Relaxed structures: P42/mnm TaO2(100) on P63/mmc Mg(0001)

8 cells of TaO2(100) on 13 of Mg(0001), with [001] along [7-5-20]; the film is strained by −0.8% and −0.9% in the plane and +1.1% along its normal. The learned potential PET-MAD placed the film on the substrate, for up to three pairs of terminations. DFT then relaxed up to 6 Å on each side of the interface, with the rest of the substrate held and the rest of the film rigid, and the same atoms of each slab alone.

The interface (65 Mg, 80 O and 40 Ta atoms), relaxed in r2SCAN+rVV10:
185
Lattice="-3.1418 10.8834 0 -7.8544 -8.1625 0 0 0 38.4" pbc="T T F"
Mg -7.854 -4.534 7.183
Mg -4.713 -4.534 7.183
Mg -9.425 -1.814 7.183
Mg -6.283 -1.814 7.183
Mg -3.142 -1.814 7.183
Mg -7.854 0.907 7.183
Mg -4.713 0.907 7.183
Mg -1.571 0.907 7.183
Mg -9.425 3.628 7.183
Mg -6.283 3.628 7.183
Mg -3.142 3.628 7.183
Mg -4.713 6.349 7.183
Mg -3.142 9.07 7.183
Mg -7.853 -6.35 9.799
Mg -6.282 -3.629 9.799
Mg -7.853 -0.908 9.799
Mg -4.711 -0.908 9.799
Mg -1.57 -0.908 9.799
Mg -9.424 1.813 9.799
Mg -6.282 1.813 9.799
Mg -3.14 1.813 9.799
Mg -7.853 4.534 9.799
Mg -4.711 4.534 9.799
Mg -1.57 4.534 9.799
Mg -6.282 7.254 9.799
Mg -3.14 7.254 9.799
Mg -7.854 -4.535 12.396
Mg -4.713 -4.535 12.396
Mg -9.425 -1.814 12.396
Mg -6.284 -1.814 12.396
Mg -3.142 -1.814 12.396
Mg -7.854 0.907 12.396
Mg -4.713 0.907 12.396
Mg -1.571 0.907 12.396
Mg -9.425 3.628 12.396
Mg -6.284 3.628 12.396
Mg -3.142 3.628 12.396
Mg -4.713 6.349 12.396
Mg -3.142 9.069 12.396
Mg -4.714 -1.061 14.932
Mg -1.594 -0.875 14.938
Mg -6.227 1.664 14.875
Mg -9.293 1.902 14.949
Mg -1.659 4.583 14.88
Mg -3.211 7.337 14.885
Mg -7.817 -6.321 15.049
Mg -6.396 -3.598 14.978
Mg -7.863 -0.881 15.026
Mg -4.718 4.533 15.041
Mg -7.846 4.558 14.971
Mg -3.164 1.847 15.054
Mg -6.273 7.224 15.088
Mg -6.373 3.187 17.286
Mg -1.873 6.483 17.32
Mg -2.947 9.27 17.302
Mg -1.58 0.839 17.429
Mg -8.387 -4.447 17.481
Mg -4.944 -4.394 17.485
Mg -4.726 0.38 17.475
Mg -2.786 -2.005 17.857
Mg -4.962 5.99 17.913
Mg -6.808 -2.07 18.017
Mg -3.636 3.211 18.046
Mg -9.398 3.889 18.058
Mg -8.031 0.772 18.251
O -6.371 -0.301 18.862
O -3.21 6.142 18.867
O -4.179 9.049 18.936
O -5.262 -2.977 18.993
O -7.171 2.423 18.983
O -8.076 5.095 18.985
O -1.98 3.576 19.107
O -1.496 0.957 19.37
Ta -6.485 4.165 20.045
Ta -1.707 5.497 20.04
Ta -3.243 10.402 20.043
Ta -4.812 -1.144 20.073
Ta -5.683 1.319 20.142
Ta -2.604 7.903 20.071
Ta -4.187 -4.229 20.232
Ta -1.006 2.466 20.427
O -7.313 -6.726 20.983
O -8.117 -3.905 20.979
O -3.386 -2.476 20.964
O -9.683 1.417 21.14
O -5.009 3 21.117
O -8.929 -1.174 21.176
O -4.191 0.436 21.224
O -5.884 5.696 21.303
O -6.16 -1.824 21.426
O -7.006 0.836 21.535
O -7.744 3.578 21.477
O -3.019 4.931 21.469
O -3.903 7.587 21.537
O -5.5 -4.655 21.56
O -1.384 -0.48 21.594
O -2.241 2.229 21.784
Ta -6.866 -3.424 22.572
Ta -2.166 -2.129 22.557
Ta -7.585 -0.873 22.591
Ta -8.427 1.979 22.586
Ta -3.776 3.363 22.616
Ta -9.181 4.522 22.605
Ta -4.434 5.909 22.609
Ta -2.889 0.404 22.67
O -7.555 -5.21 23.534
O -8.362 -2.525 23.604
O -3.646 -1.239 23.616
O -9.061 0.243 23.631
O -4.376 1.63 23.648
O -9.965 2.93 23.595
O -5.939 7.071 23.632
O -5.223 4.327 23.653
O -5.584 -3.195 24.03
O -7.955 5.017 24.044
O -3.982 9.05 24.038
O -6.373 -0.419 24.085
O -1.707 0.956 24.145
O -7.154 2.261 24.073
O -2.456 3.625 24.107
O -3.254 6.399 24.118
Ta -4.104 -4.202 25.084
Ta -4.889 -1.481 25.084
Ta -0.176 -0.12 25.084
Ta -5.674 1.24 25.084
Ta -0.962 2.601 25.084
Ta -6.46 3.961 25.084
Ta -1.747 5.321 25.084
Ta -2.533 8.042 25.084
O -7.359 -6.619 26.133
O -8.145 -3.899 26.133
O -3.432 -2.538 26.133
O -8.93 -1.178 26.133
O -4.218 0.183 26.133
O -9.716 1.543 26.133
O -5.003 2.904 26.133
O -5.788 5.624 26.133
O -5.359 -4.564 26.602
O -6.144 -1.843 26.602
O -1.432 -0.483 26.602
O -6.93 0.878 26.602
O -2.217 2.238 26.602
O -7.715 3.599 26.602
O -3.002 4.959 26.602
O -3.788 7.68 26.602
Ta -6.087 -6.243 27.573
Ta -6.872 -3.523 27.573
Ta -2.159 -2.162 27.573
Ta -7.657 -0.802 27.573
Ta -2.945 0.559 27.573
Ta -8.443 1.919 27.573
Ta -3.73 3.279 27.573
Ta -4.516 6 27.573
O -7.607 -5.213 28.603
O -8.393 -2.492 28.603
O -3.68 -1.131 28.603
O -9.178 0.229 28.603
O -4.465 1.589 28.603
O -9.963 2.95 28.603
O -5.251 4.31 28.603
O -6.036 7.031 28.603
O -5.778 -3.208 29.271
O -6.563 -0.487 29.271
O -1.85 0.873 29.271
O -7.349 2.233 29.271
O -2.636 3.594 29.271
O -8.134 4.954 29.271
O -3.421 6.315 29.271
O -4.207 9.036 29.271
Ta -4.154 -4.211 29.977
Ta -4.94 -1.49 29.977
Ta -0.227 -0.13 29.977
Ta -5.725 1.231 29.977
Ta -1.012 2.591 29.977
Ta -6.511 3.952 29.977
Ta -1.798 5.312 29.977
Ta -2.583 8.033 29.977
O -8.067 -6.815 31.231
O -8.853 -4.095 31.231
O -4.14 -2.734 31.231
O -9.638 -1.374 31.231
O -4.926 -0.013 31.231
O -10.424 1.347 31.231
O -5.711 2.707 31.231
O -6.496 5.428 31.231

The strained slab of P42/mnm TaO2(100) alone (80 O and 40 Ta atoms), relaxed in r2SCAN+rVV10:
120
Lattice="-3.1418 10.8834 0 -7.8544 -8.1625 0 0 0 25.6" pbc="T T F"
O -4.614 -2.88 6.608
O -6.23 2.537 6.631
O -2.532 6.624 6.63
O -3.268 9.234 6.621
O -1.121 1.065 6.89
O -1.908 3.803 6.891
O -7.443 5.083 6.932
O -5.903 -0.354 6.957
Ta -1.719 5.488 7.879
Ta -3.201 10.623 7.878
Ta -4.151 -4.169 7.958
Ta -4.754 -1.512 7.978
Ta -5.721 1.276 7.987
Ta -1.006 2.577 8.002
Ta -6.319 3.924 7.991
Ta -2.572 8.024 8.103
O -7.993 -3.855 8.646
O -4.04 0.293 8.589
O -5.632 5.738 8.61
O -7.211 -6.584 8.655
O -8.695 -1.08 8.702
O -9.458 1.584 8.694
O -4.733 2.826 8.739
O -3.208 -2.628 8.781
O -1.363 -0.516 9.246
O -2.949 4.997 9.248
O -5.421 -4.573 9.319
O -6.053 -1.843 9.324
O -7.623 3.614 9.331
O -6.939 0.885 9.395
O -2.188 2.233 9.383
O -3.834 7.654 9.401
Ta -2.901 0.445 10.347
Ta -6.882 -3.452 10.369
Ta -2.18 -2.051 10.399
Ta -7.582 -0.897 10.4
Ta -8.435 2.012 10.408
Ta -3.723 3.384 10.381
Ta -9.183 4.554 10.364
Ta -4.491 5.867 10.363
O -7.574 -5.21 11.276
O -8.44 -2.515 11.305
O -9.132 0.234 11.292
O -4.414 1.586 11.294
O -10.015 2.938 11.306
O -5.997 7.02 11.309
O -3.731 -1.112 11.356
O -5.288 4.274 11.353
O -5.616 -3.215 11.835
O -1.691 0.95 11.816
O -8.005 5.025 11.842
O -3.27 6.387 11.821
O -6.426 -0.407 11.867
O -7.178 2.224 11.862
O -2.455 3.589 11.859
O -4.032 9.028 11.861
Ta -4.115 -4.214 12.848
Ta -4.901 -1.493 12.848
Ta -0.188 -0.133 12.848
Ta -5.686 1.228 12.848
Ta -0.973 2.588 12.848
Ta -6.471 3.949 12.848
Ta -1.759 5.309 12.848
Ta -2.544 8.03 12.848
O -7.371 -6.632 13.897
O -8.156 -3.911 13.897
O -3.444 -2.55 13.897
O -8.942 -1.19 13.897
O -4.229 0.17 13.897
O -9.727 1.531 13.897
O -5.015 2.891 13.897
O -5.8 5.612 13.897
O -5.371 -4.576 14.366
O -6.156 -1.856 14.366
O -1.443 -0.495 14.366
O -6.941 0.865 14.366
O -2.229 2.226 14.366
O -7.727 3.586 14.366
O -3.014 4.947 14.366
O -3.8 7.667 14.366
Ta -6.098 -6.256 15.337
Ta -6.883 -3.535 15.337
Ta -2.171 -2.175 15.337
Ta -7.669 -0.814 15.337
Ta -2.956 0.546 15.337
Ta -8.454 1.907 15.337
Ta -3.742 3.267 15.337
Ta -4.527 5.988 15.337
O -7.619 -5.225 16.367
O -8.404 -2.504 16.367
O -3.692 -1.144 16.367
O -9.19 0.217 16.367
O -4.477 1.577 16.367
O -9.975 2.937 16.367
O -5.262 4.298 16.367
O -6.048 7.019 16.367
O -5.789 -3.221 17.035
O -6.575 -0.5 17.035
O -1.862 0.861 17.035
O -7.36 2.221 17.035
O -2.647 3.581 17.035
O -8.146 4.942 17.035
O -3.433 6.302 17.035
O -4.218 9.023 17.035
Ta -4.166 -4.223 17.741
Ta -4.951 -1.502 17.741
Ta -0.239 -0.142 17.741
Ta -5.737 1.218 17.741
Ta -1.024 2.579 17.741
Ta -6.522 3.939 17.741
Ta -1.809 5.3 17.741
Ta -2.595 8.021 17.741
O -8.079 -6.828 18.995
O -8.864 -4.107 18.995
O -4.152 -2.747 18.995
O -9.65 -1.386 18.995
O -4.937 -0.026 18.995
O -10.435 1.335 18.995
O -5.723 2.695 18.995
O -6.508 5.416 18.995
